Relaxed point defects in BiAlO3 (Pcca)

Each is one defect in a periodic cell, named by the atoms that it adds and removes. Nearby atoms may have rearranged, and its site needn't be the most stable one. Unless it was free, the lattice is the bulk crystal's, which may come from another functional.

Al in place of one O atom (Al17Bi16O47, charge +1), loosely relaxed in r2SCAN+rVV10:
80
Lattice="10.625 0 0 5.3125 0 -9.8099 5.3125 10.0981 0" pbc="T T T"
O 13.83 3.918 -9.435
O 19.205 8.682 -9.256
O 15.242 1.395 -9.22
O 9.844 6.147 -9.181
O 15.372 6.496 -9.236
O 13.774 8.742 -9.151
O 8.722 3.783 -8.941
Al 10.406 4.457 -8.912
Al 8.204 5.46 -8.872
Bi 6.481 2.459 -8.694
Bi 11.936 7.611 -8.681
Bi 17.072 7.882 -8.599
Al 9.211 0.095 -8.428
Al 14.61 5.119 -8.43
Al 19.983 10.028 -8.403
Bi 12.311 2.362 -8.255
O 10.776 9.531 -7.47
O 15.936 9.67 -7.463
O 11.136 4.389 -7.358
O 13.315 0.328 -7.332
O 7.98 0.738 -7.321
O 15.823 4.423 -7.342
O 7.607 5.866 -7.308
O 13.392 5.872 -7.344
Al 17.27 10.043 -6.267
Al 12.026 10.081 -6.305
Al 6.493 4.968 -6.245
Al 12.258 5.121 -6.159
Bi 14.619 2.452 -6.082
Bi 9.382 2.514 -5.994
Bi 9.237 7.458 -6.037
Bi 14.656 7.508 -6.027
O 7.317 3.551 -5.588
O 17.845 8.532 -5.571
O 12.708 8.603 -5.614
O 11.259 1.315 -5.429
O 11.111 6.257 -5.388
O 12.879 3.68 -5.346
O 5.831 1.01 -5.193
O 16.332 6.155 -5.21
O 13.701 6.174 -4.641
O 3.177 1.17 -4.484
O 8.564 1.197 -4.479
O 8.45 6.198 -4.52
O 4.764 3.596 -4.315
O 9.969 8.576 -4.29
O 10.098 3.613 -4.237
O 15.3 8.567 -4.181
Bi 11.942 7.498 -3.87
Bi 6.632 2.446 -3.827
Bi 6.622 7.438 -3.769
Bi 12.096 2.465 -3.72
Al 14.613 5.004 -3.556
Al 9.329 5.026 -3.525
Al 9.405 10.088 -3.547
Al 14.698 10.091 -3.502
O 5.41 0.57 -2.457
O 10.726 0.621 -2.547
O 7.983 4.486 -2.493
O 13.215 4.642 -2.533
O 5.305 5.724 -2.516
O 10.559 5.778 -2.453
O 13.45 9.498 -2.351
O 8.125 9.601 -2.346
Al 11.879 5.049 -1.498
Al 6.658 5.084 -1.5
Al 6.648 10.074 -1.475
Al 6.759 0.011 -1.424
Bi 14.574 7.651 -1.193
Bi 9.171 2.609 -1.137
Bi 9.241 7.595 -1.125
Bi 4.139 1.896 -0.803
O 11.207 3.705 -0.583
O 7.337 6.45 -0.592
O 5.808 8.734 -0.637
O 11.222 8.774 -0.634
O 7.371 1.365 -0.488
O 5.918 3.872 -0.483
O 1.961 1.247 -0.443
O 12.622 6.218 -0.346

Al in place of one O atom (Al17Bi16O47, charge +3), loosely relaxed in r2SCAN+rVV10:
80
Lattice="10.625 0 0 5.3125 0 -9.8099 5.3125 10.0981 0" pbc="T T T"
O 15.57 0.976 -9.641
O 10.115 1.224 -9.413
O 15.454 6.2 -9.367
O 10.111 6.307 -9.36
O 14.024 3.484 -9.096
O 8.565 3.613 -9.131
O 19.22 8.621 -9.102
O 13.9 8.648 -9.035
Bi 6.624 2.566 -8.762
Al 14.077 5.215 -8.833
Bi 11.93 2.4 -8.746
Bi 11.846 7.631 -8.675
Bi 17.263 7.498 -8.606
Al 14.636 0.008 -8.427
Al 9.183 0.107 -8.411
Al 9.322 5.046 -8.408
O 13.137 0.54 -7.544
O 7.863 0.81 -7.431
O 10.685 4.491 -7.415
O 8.074 5.799 -7.36
O 10.689 9.397 -7.401
O 13.519 5.565 -7.165
O 15.743 9.724 -7.205
Bi 14.922 2.14 -6.487
Al 6.684 0.031 -6.368
Al 11.927 0.082 -6.335
Al 11.903 5.097 -6.339
O 16.136 5.769 -6.077
Bi 14.776 7.829 -6.073
Bi 9.3 7.667 -6.029
Bi 9.384 2.522 -5.947
Al 7.194 5.306 -5.897
Al 14.602 4.78 -5.673
O 7.391 3.616 -5.541
O 11.164 6.479 -5.537
O 17.807 8.673 -5.549
O 12.803 8.782 -5.543
O 11.288 1.428 -5.404
O 12.854 3.943 -5.415
O 5.917 1.211 -5.309
O 3.286 1.259 -4.698
O 8.295 6.136 -4.66
O 14.05 6.244 -4.527
O 8.532 1.373 -4.358
O 10.16 3.775 -4.318
O 15.378 8.764 -4.171
O 4.726 3.93 -4.144
O 9.924 8.621 -4.147
Bi 12.213 2.608 -3.885
Bi 12.036 7.561 -3.865
Bi 6.601 2.59 -3.796
Al 3.953 0.083 -3.542
Al 9.288 5.086 -3.502
Bi 6.719 8.006 -3.539
Al 9.209 0.057 -3.432
Al 14.711 5.238 -3.175
O 7.736 9.762 -2.587
O 10.546 5.869 -2.454
O 13.128 9.513 -2.54
O 5.18 0.673 -2.407
O 10.51 0.713 -2.427
O 7.971 4.549 -2.448
O 13.271 4.753 -2.349
O 5.425 5.941 -2.277
Al 6.534 0.005 -1.442
Al 6.657 5.046 -1.358
Al 11.837 5.138 -1.387
Al 1.077 0.168 -1.231
Bi 9.285 2.446 -1.201
Bi 3.954 2.518 -1.11
Bi 14.505 7.528 -1.049
Bi 9.352 7.602 -1.019
O 11.242 3.585 -0.78
O 5.902 3.606 -0.667
O 6.02 8.576 -0.734
O 11.204 8.65 -0.614
O 7.443 1.212 -0.525
O 2.201 1.228 -0.352
O 12.713 6.301 -0.349
O 7.561 5.993 -0.123

Al in place of one O atom (Al17Bi16O47, charge +5), loosely relaxed in r2SCAN+rVV10:
80
Lattice="10.625 0 0 5.3125 0 -9.8099 5.3125 10.0981 0" pbc="T T T"
O 15.616 1.044 -9.586
O 10.19 1.208 -9.431
O 15.45 6.126 -9.44
O 10.142 6.25 -9.42
O 8.614 3.575 -9.153
O 19.181 8.507 -9.085
O 14.006 3.496 -9.027
O 13.907 8.627 -9.021
Al 14.039 5.24 -8.86
Bi 6.66 2.568 -8.781
Bi 11.945 2.43 -8.657
Bi 11.785 7.655 -8.731
Al 14.439 0.026 -8.634
Bi 17.218 7.347 -8.588
Al 9.155 0.134 -8.481
Al 9.326 5.035 -8.439
O 7.847 0.828 -7.462
O 10.553 9.577 -7.45
O 10.692 4.45 -7.445
O 8.109 5.797 -7.375
O 13.364 0.603 -7.256
O 13.487 5.621 -7.196
O 15.752 9.817 -7.219
Al 6.611 0.056 -6.454
Al 11.924 0.1 -6.292
Al 11.866 5.08 -6.332
O 16.139 5.766 -6.274
Bi 14.653 2.128 -6.076
Bi 9.277 7.738 -6.058
Bi 14.736 8.048 -6.107
Bi 9.401 2.524 -6.027
Al 7.187 5.312 -5.937
Al 14.553 5.087 -5.755
O 7.419 3.619 -5.581
O 12.747 8.833 -5.603
O 12.928 3.909 -5.503
O 11.154 6.482 -5.537
O 17.798 8.683 -5.534
O 11.339 1.498 -5.416
O 5.847 1.194 -5.348
O 8.241 6.178 -4.68
O 4.662 3.932 -4.48
O 14.077 6.323 -4.519
O 10.185 3.866 -4.447
O 3.265 1.3 -4.336
O 8.553 1.44 -4.332
O 15.386 8.893 -4.203
O 9.933 8.631 -4.144
Bi 6.685 2.569 -3.856
Bi 11.996 7.597 -3.889
Bi 12.05 2.712 -3.778
Al 9.281 5.131 -3.56
Bi 6.675 7.968 -3.552
Al 3.991 0.01 -3.36
Al 9.252 0.138 -3.365
Al 14.666 5.133 -3.276
O 8.009 4.515 -2.49
O 13.201 4.688 -2.464
O 10.557 5.887 -2.512
O 7.766 9.617 -2.494
O 10.599 0.832 -2.426
O 13.227 9.608 -2.412
O 5.265 0.612 -2.283
O 5.383 5.718 -2.325
Al 6.685 4.981 -1.383
Al 11.807 5.114 -1.429
Al 11.928 10.056 -1.271
Al 1.123 0.16 -1.235
Bi 4.04 2.48 -1.122
Bi 9.273 2.455 -1.112
Bi 14.449 7.444 -1.076
Bi 9.36 7.595 -1.034
O 11.208 3.541 -0.849
O 5.924 8.595 -0.762
O 6.079 3.455 -0.685
O 11.25 8.546 -0.603
O 2.277 1.195 -0.343
O 12.732 6.167 -0.325
O 7.526 6.004 -0.152
O 7.636 0.922 -0.104

Al in place of one O atom (Al17Bi16O47, charge -1), loosely relaxed in r2SCAN+rVV10:
80
Lattice="10.625 0 0 5.3125 0 -9.8099 5.3125 10.0981 0" pbc="T T T"
Al 11.058 0.8 -9.452
O 13.866 3.849 -9.457
O 19.196 8.762 -9.338
O 15.259 1.361 -9.234
O 8.609 3.566 -9.244
O 9.959 6.411 -9.213
O 15.44 6.412 -9.201
O 13.815 8.664 -9.073
Bi 6.7 2.459 -8.808
Bi 17.383 7.546 -8.675
Bi 11.905 7.578 -8.672
Al 9.303 4.971 -8.448
Al 14.594 5.071 -8.412
Al 19.864 10.088 -8.388
Bi 12.089 2.942 -8.301
Al 14.523 10.007 -8.137
O 7.84 5.556 -7.541
O 13.143 0.486 -7.418
O 13.217 5.701 -7.436
O 7.829 0.592 -7.29
O 15.821 4.396 -7.327
O 10.54 9.452 -7.339
O 10.534 4.458 -7.243
O 15.818 9.277 -7.079
Al 6.583 4.998 -6.389
Al 11.972 5.054 -6.314
Al 11.833 10.072 -6.263
Al 17.203 10.072 -6.248
Bi 14.501 2.587 -6.069
Bi 9.268 7.548 -6.044
Bi 14.635 7.537 -6.028
Bi 9.298 2.497 -5.929
O 16.592 6.439 -5.57
O 5.814 1.391 -5.503
O 11.203 6.412 -5.504
O 11.227 1.391 -5.42
O 7.389 3.749 -5.444
O 12.71 8.774 -5.431
O 18.103 8.821 -5.358
O 12.733 3.853 -5.271
O 4.716 3.833 -4.491
O 10.075 8.765 -4.529
O 8.539 6.377 -4.367
O 15.465 8.771 -4.423
O 8.504 1.32 -4.282
O 3.203 1.363 -4.346
O 10.046 3.71 -4.269
O 13.898 6.471 -4.257
Bi 6.501 2.578 -3.838
Bi 6.646 7.538 -3.817
Bi 11.955 7.529 -3.834
Bi 12.017 2.582 -3.664
Al 9.268 10.047 -3.606
Al 14.703 10.08 -3.546
Al 9.214 5.029 -3.45
Al 14.533 5.024 -3.443
O 5.43 0.415 -2.728
O 13.07 4.603 -2.554
O 13.445 9.282 -2.56
O 10.675 0.57 -2.48
O 7.873 4.398 -2.471
O 8.023 9.408 -2.473
O 5.287 5.597 -2.448
O 10.423 5.714 -2.349
Al 12.094 9.991 -1.752
Al 6.692 10.074 -1.469
Al 6.643 5.091 -1.395
Al 11.824 5.11 -1.436
Bi 14.669 7.55 -1.156
Bi 4.298 2.516 -1.086
Bi 9.234 2.493 -1.134
Bi 9.307 7.635 -1.015
O 7.273 1.247 -0.748
O 12.61 6.51 -0.655
O 2.138 1.319 -0.632
O 11.183 3.693 -0.605
O 7.425 6.494 -0.627
O 5.903 8.784 -0.549
O 11.264 9.123 -0.406
O 5.855 4.054 -0.235

Al in place of one O atom (Al17Bi16O47, charge -3), loosely relaxed in r2SCAN+rVV10:
80
Lattice="10.625 0 0 5.3125 0 -9.8099 5.3125 10.0981 0" pbc="T T T"
O 13.883 4.122 -9.702
O 11.14 4.42 -9.668
O 19.077 8.971 -9.535
O 13.811 8.834 -9.446
Al 9.621 2.023 -9.149
O 15.385 6.569 -9.126
O 15.137 1.516 -8.992
O 9.92 6.666 -9.046
O 8.684 3.526 -8.927
Bi 12.005 7.696 -8.721
Bi 17.341 7.675 -8.707
Bi 6.666 2.342 -8.615
Bi 12.106 2.687 -8.499
Al 9.623 4.979 -8.5
Al 14.679 5.085 -8.461
Al 14.437 0.013 -8.378
Al 14.325 9.965 -8.168
O 12.969 0.439 -7.517
O 8.021 5.645 -7.458
O 15.955 4.395 -7.431
O 12.781 9.949 -7.356
O 13.346 5.535 -7.345
O 10.269 9.304 -7.289
O 15.719 9.309 -7.217
O 10.625 4.437 -7.101
Al 6.663 5.057 -6.457
Al 17.131 10.005 -6.3
Al 12.044 5.028 -6.242
Bi 14.573 2.626 -6.118
Bi 9.273 7.411 -6.091
Al 11.544 9.829 -6.06
Bi 14.522 7.55 -5.961
Bi 9.333 2.588 -5.94
O 5.833 1.392 -5.565
O 16.539 6.422 -5.586
O 11.205 1.354 -5.496
O 11.356 6.461 -5.465
O 18.056 8.7 -5.488
O 7.451 3.856 -5.442
O 12.777 3.759 -5.269
O 12.765 8.831 -5.131
O 10.221 8.916 -4.669
O 3.167 1.167 -4.645
O 4.781 3.906 -4.575
O 15.436 8.775 -4.461
O 8.59 1.355 -4.304
O 10.076 3.734 -4.316
O 8.658 6.454 -4.162
O 13.9 6.458 -4.108
Bi 6.591 2.619 -3.834
Bi 6.636 7.512 -3.827
Bi 12.073 2.373 -3.727
Bi 11.948 7.539 -3.692
Al 9.308 10.059 -3.635
Al 14.613 10.052 -3.548
Al 9.266 4.977 -3.386
Al 14.671 5.012 -3.383
O 5.435 0.406 -2.599
O 10.723 0.429 -2.602
O 7.887 4.323 -2.452
O 8.041 9.366 -2.538
O 5.415 5.604 -2.399
O 13.37 9.412 -2.423
O 13.337 4.447 -2.338
O 10.584 5.467 -2.31
Bi 4.166 2.337 -1.895
Al 6.698 10.032 -1.495
Al 6.78 0.043 -1.402
Al 11.99 5.003 -1.331
Al 6.729 5.045 -1.241
Bi 9.408 2.594 -1.069
Bi 9.4 7.633 -1.134
Bi 14.656 7.591 -1.12
O 7.385 1.569 -0.7
O 7.442 6.597 -0.715
O 1.71 1.343 -0.583
O 12.652 6.494 -0.619
O 5.844 8.832 -0.514
O 11.187 8.967 -0.429
O 11.296 3.796 -0.273

Al in place of one O atom (Al17Bi16O47, charge +2, atomic moments summing to 0.7 μB), loosely relaxed in r2SCAN+rVV10:
80
Lattice="10.625 0 0 5.3125 0 -9.8099 5.3125 10.0981 0" pbc="T T T"
O 13.865 3.835 -9.36
O 15.262 1.377 -9.249
O 15.374 6.464 -9.241
O 13.804 8.744 -9.154
O 19.161 8.718 -9.249
O 9.828 6.191 -9.148
O 8.714 3.815 -8.971
Al 10.384 4.523 -8.888
Al 8.178 5.49 -8.878
Bi 6.496 2.457 -8.697
Bi 11.959 7.632 -8.661
Bi 17.047 7.909 -8.598
Al 9.226 0.099 -8.435
Bi 12.278 2.349 -8.438
Al 14.639 5.095 -8.403
Al 19.991 10.036 -8.396
O 10.778 9.534 -7.464
O 15.993 9.744 -7.505
O 11.126 4.338 -7.359
O 13.345 0.426 -7.317
O 8 0.74 -7.337
O 15.878 4.401 -7.343
O 13.405 5.834 -7.334
O 7.611 5.894 -7.304
Al 12.041 10.093 -6.32
Al 17.302 10.077 -6.257
Al 6.52 4.983 -6.233
Al 12.252 5.092 -6.166
Bi 14.661 2.417 -6.004
Bi 9.39 2.506 -5.975
Bi 9.238 7.453 -6.046
Bi 14.649 7.494 -6.012
O 17.842 8.538 -5.588
O 12.706 8.616 -5.607
O 7.374 3.602 -5.534
O 11.209 1.257 -5.35
O 12.841 3.605 -5.409
O 11.107 6.24 -5.406
O 5.867 1.155 -5.321
O 16.315 6.139 -5.192
O 13.69 6.147 -4.65
O 3.18 1.133 -4.476
O 8.532 1.193 -4.467
O 8.45 6.207 -4.513
O 4.754 3.57 -4.301
O 9.979 8.592 -4.309
O 10.092 3.592 -4.206
O 15.289 8.553 -4.165
Bi 11.93 7.487 -3.882
Bi 6.665 2.462 -3.816
Bi 6.621 7.446 -3.774
Bi 12.09 2.463 -3.717
Al 14.622 5.005 -3.552
Al 9.32 5.025 -3.526
Al 9.339 10.034 -3.504
Al 14.692 10.085 -3.503
O 13.204 4.613 -2.56
O 5.37 0.568 -2.486
O 10.684 0.632 -2.499
O 7.994 4.477 -2.46
O 5.299 5.686 -2.487
O 10.558 5.769 -2.459
O 8.059 9.543 -2.353
O 13.428 9.48 -2.366
Al 6.657 5.08 -1.482
Al 11.887 5.052 -1.513
Al 12.036 10.091 -1.466
Al 6.627 10.076 -1.45
Bi 9.241 2.603 -1.166
Bi 14.568 7.68 -1.176
Bi 9.237 7.551 -1.121
Bi 4.143 1.974 -0.845
O 7.347 1.381 -0.583
O 11.216 3.703 -0.593
O 7.328 6.437 -0.563
O 5.798 8.752 -0.585
O 11.187 8.785 -0.637
O 2.002 1.262 -0.464
O 5.953 3.87 -0.405
O 12.623 6.237 -0.373

Al in place of one O atom (Al17Bi16O47, charge +4, atomic moments summing to 0.7 μB), loosely relaxed in r2SCAN+rVV10:
80
Lattice="10.625 0 0 5.3125 0 -9.8099 5.3125 10.0981 0" pbc="T T T"
O 15.564 1.042 -9.574
O 10.127 1.226 -9.418
O 15.436 6.184 -9.39
O 10.114 6.293 -9.39
O 8.579 3.609 -9.152
O 13.996 3.502 -9.073
O 19.181 8.573 -9.119
O 13.891 8.645 -9.042
Bi 6.641 2.578 -8.766
Al 14.047 5.235 -8.841
Bi 11.929 2.419 -8.711
Bi 11.817 7.65 -8.693
Bi 17.234 7.42 -8.608
Al 19.887 10.069 -8.521
Al 9.183 0.108 -8.437
Al 9.327 5.045 -8.423
O 13.265 0.576 -7.419
O 7.88 0.814 -7.434
O 10.69 4.483 -7.433
O 8.091 5.803 -7.368
O 10.633 9.515 -7.417
O 13.501 5.598 -7.171
O 15.775 9.741 -7.234
Al 6.676 0.038 -6.401
Al 11.938 0.081 -6.325
Bi 14.798 2.096 -6.287
Al 11.89 5.085 -6.337
O 16.147 5.772 -6.179
Bi 14.755 7.905 -6.085
Bi 9.392 2.507 -5.986
Bi 9.299 7.686 -6.031
Al 7.195 5.308 -5.913
Al 14.586 4.925 -5.723
O 7.403 3.616 -5.553
O 12.769 8.776 -5.578
O 12.894 3.912 -5.465
O 11.156 6.454 -5.504
O 17.829 8.68 -5.538
O 11.318 1.442 -5.407
O 5.911 1.196 -5.315
O 8.282 6.153 -4.672
O 3.292 1.288 -4.531
O 14.067 6.268 -4.528
O 8.542 1.395 -4.351
O 10.166 3.803 -4.37
O 4.713 3.932 -4.295
O 15.382 8.814 -4.187
O 9.936 8.615 -4.134
Bi 12.023 7.575 -3.858
Bi 6.647 2.58 -3.816
Bi 12.141 2.653 -3.839
Bi 6.697 7.988 -3.553
Al 3.973 0.048 -3.459
Al 9.291 5.101 -3.524
Al 9.226 0.086 -3.403
Al 14.698 5.188 -3.217
O 7.988 4.557 -2.457
O 10.56 5.879 -2.485
O 13.162 9.548 -2.497
O 7.751 9.699 -2.544
O 5.213 0.655 -2.352
O 10.536 0.759 -2.413
O 13.242 4.714 -2.406
O 5.402 5.861 -2.295
Al 6.662 5.028 -1.366
Al 11.827 5.118 -1.416
Al 11.88 10.085 -1.378
Al 1.103 0.159 -1.244
Bi 9.267 2.451 -1.159
Bi 3.991 2.495 -1.121
Bi 14.469 7.488 -1.078
Bi 9.359 7.608 -1.033
O 11.226 3.575 -0.786
O 5.965 3.555 -0.669
O 5.966 8.593 -0.735
O 11.221 8.61 -0.608
O 7.505 1.116 -0.372
O 2.211 1.227 -0.357
O 12.712 6.24 -0.35
O 7.529 6.011 -0.126

Al in place of one O atom (Al17Bi16O47, charge -2, atomic moments summing to 0.8 μB), loosely relaxed in r2SCAN+rVV10:
80
Lattice="10.625 0 0 5.3125 0 -9.8099 5.3125 10.0981 0" pbc="T T T"
O 13.871 4.135 -9.708
O 11.125 4.376 -9.697
O 19.078 8.96 -9.514
O 13.827 8.837 -9.441
O 15.172 1.495 -9.059
O 15.401 6.554 -9.145
Al 9.695 2.03 -9.05
O 9.941 6.658 -9.046
O 8.692 3.503 -8.918
Bi 6.668 2.349 -8.679
Bi 12.017 7.731 -8.717
Bi 17.343 7.66 -8.709
Bi 12.162 2.701 -8.482
Al 9.63 4.971 -8.514
Al 14.686 5.084 -8.461
Al 14.463 0.017 -8.387
Al 14.363 9.944 -8.159
O 13.018 0.477 -7.488
O 15.959 4.373 -7.426
O 13.356 5.547 -7.355
O 8.042 5.616 -7.441
O 10.303 9.329 -7.291
O 12.826 9.946 -7.333
O 15.763 9.288 -7.225
O 10.636 4.43 -7.114
Al 6.67 5.049 -6.458
Al 12.05 5.048 -6.261
Al 17.152 10.011 -6.303
Bi 14.578 2.605 -6.101
Bi 9.283 7.41 -6.106
Al 11.574 9.83 -6.053
Bi 9.312 2.601 -5.964
Bi 14.521 7.561 -5.95
O 16.53 6.407 -5.589
O 5.86 1.389 -5.536
O 11.176 1.355 -5.51
O 11.364 6.48 -5.485
O 18.067 8.71 -5.474
O 7.424 3.836 -5.413
O 12.766 3.758 -5.302
O 12.786 8.853 -5.094
O 10.23 8.909 -4.682
O 3.16 1.191 -4.6
O 4.744 3.847 -4.508
O 15.435 8.789 -4.45
O 8.546 1.395 -4.283
O 10.082 3.732 -4.321
O 8.659 6.452 -4.19
O 13.894 6.454 -4.103
Bi 12.008 2.408 -3.781
Bi 6.592 2.609 -3.833
Bi 6.632 7.5 -3.84
Bi 11.943 7.539 -3.681
Al 9.29 10.023 -3.664
Al 14.564 10.053 -3.551
Al 9.269 4.99 -3.395
Al 14.645 5.011 -3.37
O 5.371 0.399 -2.568
O 10.659 0.466 -2.586
O 8.009 9.383 -2.559
O 7.896 4.33 -2.456
O 5.402 5.542 -2.386
O 13.332 9.416 -2.416
O 13.321 4.417 -2.338
O 10.588 5.474 -2.323
Bi 4.071 2.231 -1.79
Al 6.665 10.051 -1.53
Al 6.749 0.043 -1.39
Al 11.99 5.013 -1.339
Al 6.739 5.055 -1.232
Bi 9.361 2.605 -1.101
Bi 9.39 7.63 -1.124
Bi 14.671 7.606 -1.106
O 1.845 1.396 -0.705
O 7.361 1.581 -0.708
O 7.421 6.619 -0.718
O 12.676 6.494 -0.633
O 5.841 8.893 -0.481
O 11.181 8.954 -0.418
O 11.283 3.793 -0.301

Bi in place of one O atom (Al16Bi17O47, charge +1), loosely relaxed in r2SCAN+rVV10:
80
Lattice="10.625 0 0 5.3125 0 -9.8099 5.3125 10.0981 0" pbc="T T T"
O 15.226 6.239 -9.425
O 10.123 6.252 -9.404
O 10.034 1.253 -9.346
O 15.356 1.309 -9.339
O 13.769 3.702 -9.181
O 13.829 8.68 -9.199
O 8.534 3.673 -9.147
O 19.305 8.63 -9.121
Al 13.704 5.435 -8.987
Bi 11.725 7.766 -8.75
Bi 11.881 2.425 -8.695
Bi 6.636 2.471 -8.679
Bi 17.24 7.49 -8.573
Al 14.521 0.06 -8.415
Al 9.347 5.05 -8.372
Al 14.561 10.085 -8.398
O 12.856 5.971 -7.52
O 13.188 0.645 -7.401
O 7.963 0.629 -7.346
O 10.606 4.362 -7.333
O 15.894 9.542 -7.34
O 10.564 9.74 -7.309
Bi 15.888 5.056 -7.218
O 8.348 5.948 -7.192
Al 6.657 0.068 -6.285
Al 11.881 5.058 -6.322
Al 17.256 10.079 -6.323
Bi 14.518 7.633 -6.108
Bi 9.38 2.42 -5.984
Bi 14.607 2.47 -6
Bi 9.498 7.781 -5.977
Al 7.587 5.399 -5.692
O 12.72 3.707 -5.528
O 12.525 8.66 -5.544
O 18.013 8.674 -5.542
O 7.545 3.678 -5.449
O 5.89 1.338 -5.344
O 11.228 1.261 -5.341
O 16.665 6.148 -5.275
O 11.119 6.272 -5.295
O 8.59 6.239 -4.493
O 13.86 6.318 -4.517
O 8.491 1.21 -4.438
O 3.209 1.272 -4.362
O 4.731 3.631 -4.255
O 15.353 8.704 -4.267
O 10.059 3.621 -4.237
O 10.042 8.675 -4.071
Bi 6.68 2.529 -3.77
Bi 12.012 2.546 -3.778
Bi 12.033 7.468 -3.755
Bi 6.591 7.662 -3.759
Al 14.634 5.073 -3.52
Al 4.005 0.044 -3.405
Al 9.301 0.008 -3.446
Al 9.388 5.044 -3.419
O 10.597 0.745 -2.461
O 5.283 5.772 -2.469
O 7.925 9.553 -2.465
O 5.299 0.719 -2.384
O 7.971 4.593 -2.435
O 13.288 4.612 -2.442
O 10.664 5.748 -2.416
O 13.272 9.532 -2.437
Al 1.268 0.045 -1.462
Al 6.544 5.051 -1.464
Al 11.931 5.041 -1.366
Al 11.928 10.091 -1.416
Bi 9.333 7.658 -1.155
Bi 3.933 2.533 -1.102
Bi 9.255 2.528 -1.093
Bi 14.47 7.479 -1.096
O 5.854 8.65 -0.851
O 5.888 3.609 -0.665
O 11.213 3.606 -0.626
O 11.203 8.656 -0.649
O 2.106 1.232 -0.473
O 7.441 1.199 -0.427
O 7.347 6.233 -0.378
O 12.702 6.238 -0.321

Bi in place of one O atom (Al16Bi17O47, charge +3), loosely relaxed in r2SCAN+rVV10:
80
Lattice="10.625 0 0 5.3125 0 -9.8099 5.3125 10.0981 0" pbc="T T T"
O 15.486 1.212 -9.521
O 10.124 6.234 -9.397
O 10.134 1.278 -9.312
O 8.536 3.635 -9.181
O 13.955 3.652 -9.165
O 15.346 6.279 -9.233
O 19.21 8.549 -9.185
O 13.791 8.693 -9.189
Al 13.873 5.386 -8.943
Al 14.29 0.115 -8.775
Bi 6.616 2.509 -8.765
Bi 11.932 2.465 -8.682
Bi 11.746 7.678 -8.747
Bi 17.246 7.452 -8.612
Al 9.147 0.076 -8.469
Al 9.237 5.06 -8.414
O 12.97 0.495 -7.588
O 7.811 0.794 -7.522
O 12.971 5.807 -7.479
O 8.023 5.84 -7.355
O 10.414 9.82 -7.362
O 10.483 4.432 -7.309
O 15.609 9.572 -7.238
Al 6.657 0.046 -6.441
Al 17.046 10.07 -6.38
Bi 14.869 4.064 -6.335
Al 11.766 5.123 -6.322
Bi 14.608 7.626 -6.112
Bi 9.374 2.533 -6.033
Bi 9.364 7.837 -6.024
Bi 3.865 1.203 -5.852
Al 7.355 5.432 -5.779
O 12.664 8.717 -5.688
O 7.371 3.696 -5.568
O 11.387 1.446 -5.48
O 12.809 3.903 -5.548
O 17.96 8.807 -5.532
O 11.094 6.448 -5.38
O 16.544 6.385 -5.424
O 6.011 1.208 -5.3
O 8.462 6.262 -4.61
O 10.109 3.839 -4.471
O 13.889 6.427 -4.391
O 15.369 8.84 -4.412
O 8.619 1.411 -4.314
O 4.807 3.848 -4.279
O 9.978 8.789 -4.178
Bi 6.692 2.546 -3.801
Bi 12.032 2.667 -3.775
Bi 12.031 7.622 -3.838
Bi 6.561 7.724 -3.793
O 3.327 1.511 -3.69
Al 9.41 5.157 -3.532
Al 9.383 0.082 -3.445
Al 14.676 5.178 -3.407
Al 4.049 0.002 -3.128
O 10.777 0.736 -2.528
O 8.075 4.621 -2.483
O 10.733 5.804 -2.524
O 13.368 4.577 -2.397
O 5.398 5.816 -2.43
O 13.42 9.552 -2.387
O 5.455 0.645 -2.276
O 8.028 9.404 -2.221
Al 6.67 5.047 -1.476
Al 1.306 0.029 -1.363
Al 11.954 5.066 -1.44
Al 12.074 10.041 -1.328
Bi 9.308 2.55 -1.168
Bi 4.02 2.539 -1.117
Bi 14.5 7.451 -1.137
Bi 9.353 7.647 -1.079
O 11.236 3.586 -0.805
O 5.819 8.647 -0.759
O 6.064 3.558 -0.727
O 11.278 8.637 -0.581
O 2.193 1.249 -0.415
O 7.466 6.186 -0.324
O 12.711 6.206 -0.329
O 7.648 1.052 -0.244
